Relaxed crystal structures

Cs2CuF6 (Fm-3m), relaxed in PBE:
{"group": "Fm-3m", "cell": {"a": 9.143}, "sites": [["Cs", "8c", 0.25, 0.25, 0.25], ["Cu", "4a", 0, 0, 0], ["F", "24e", 0.2033, 0, 0]]}

CuPtF6 (P-1), relaxed in PBE:
{"group": "P-1", "cell": {"a": 5.585, "b": 5.54, "c": 5.388, "alpha": 56.36, "beta": 56.55, "gamma": 53.85}, "sites": [["Pt", "1a", 0, 0, 0], ["Cu", "1h", 0.5, 0.5, 0.5], ["F", "2i", 0.7503, 0.1111, 0.3873], ["F", "2i", 0.3829, 0.7545, 0.1137], ["F", "2i", 0.0961, 0.3735, 0.7679]]}

CuAuF5 (C2/c), relaxed in PBE:
{"group": "C2/c", "cell": {"a": 8.831, "b": 8.072, "c": 7.534, "beta": 126.62}, "sites": [["Cu", "4a", 0, 0, 0], ["Au", "4b", 0, 0.5, 0], ["F", "4e", 0, 0.0351, 0.25], ["F", "8f", 0.2835, 0.9831, 0.1836], ["F", "8f", 0.0155, 0.2608, 0.9675]]}

CuNiF6 (R-3), relaxed in PBE:
{"group": "R-3", "cell": {"a": 4.992, "c": 13.108}, "sites": [["Cu", "3a", 0, 0, 0], ["Ni", "3b", 0, 0, 0.5], ["F", "18f", 0.0129, 0.3888, 0.2475]]}

CuAuF7 (Imma), relaxed in PBE:
{"group": "Imma", "cell": {"a": 7.087, "b": 11.056, "c": 7.506}, "sites": [["Cu", "4c", 0.25, 0.25, 0.25], ["Au", "4b", 0, 0, 0.5], ["F", "4e", 0, 0.25, 0.1698], ["F", "8h", 0, 0.4495, 0.7457], ["F", "16j", 0.1947, 0.3792, 0.4445]]}

AgCuF7 (Imma), relaxed in PBE:
{"group": "Imma", "cell": {"a": 7.194, "b": 10.954, "c": 7.227}, "sites": [["Cu", "4c", 0.25, 0.25, 0.25], ["Ag", "4b", 0, 0, 0.5], ["F", "4e", 0, 0.25, 0.1571], ["F", "8h", 0, 0.4411, 0.7474], ["F", "16j", 0.197, 0.3723, 0.4327]]}

AgCuF8 (Imm2), relaxed in PBE:
{"group": "Imm2", "cell": {"a": 6.771, "b": 6.854, "c": 5.923}, "sites": [["Ag", "2a", 0, 0, 0], ["Cu", "2b", 0, 0.5, 0.247], ["F", "4c", 0.1978, 0, 0.7493], ["F", "4c", 0.1992, 0, 0.2251], ["F", "4d", 0, 0.3139, 0.4514], ["F", "4d", 0, 0.3198, 0.0122]]}

PtF4 (Cmce), no spin, relaxed in PBE:
{"group": "Cmce", "cell": {"a": 5.535, "b": 10.508, "c": 4.841}, "sites": [["Pt", "4a", 0, 0, 0], ["F", "8e", 0.25, 0.0793, 0.25], ["F", "8f", 0, 0.1449, 0.7573]]}

AgCuF8 (C2/m), relaxed in PBE:
{"group": "C2/m", "cell": {"a": 7.472, "b": 7.318, "c": 11.042, "beta": 90.77}, "sites": [["Ag", "4i", 0.2274, 0, 0.707], ["Cu", "4e", 0.25, 0.25, 0], ["F", "4g", 0, 0.1969, 0], ["F", "4i", 0.0238, 0, 0.2646], ["F", "4i", 0.3019, 0, 0.035], ["F", "4i", 0.4801, 0, 0.6852], ["F", "8j", 0.1979, 0.1827, 0.587], ["F", "8j", 0.2386, 0.2954, 0.172]]}
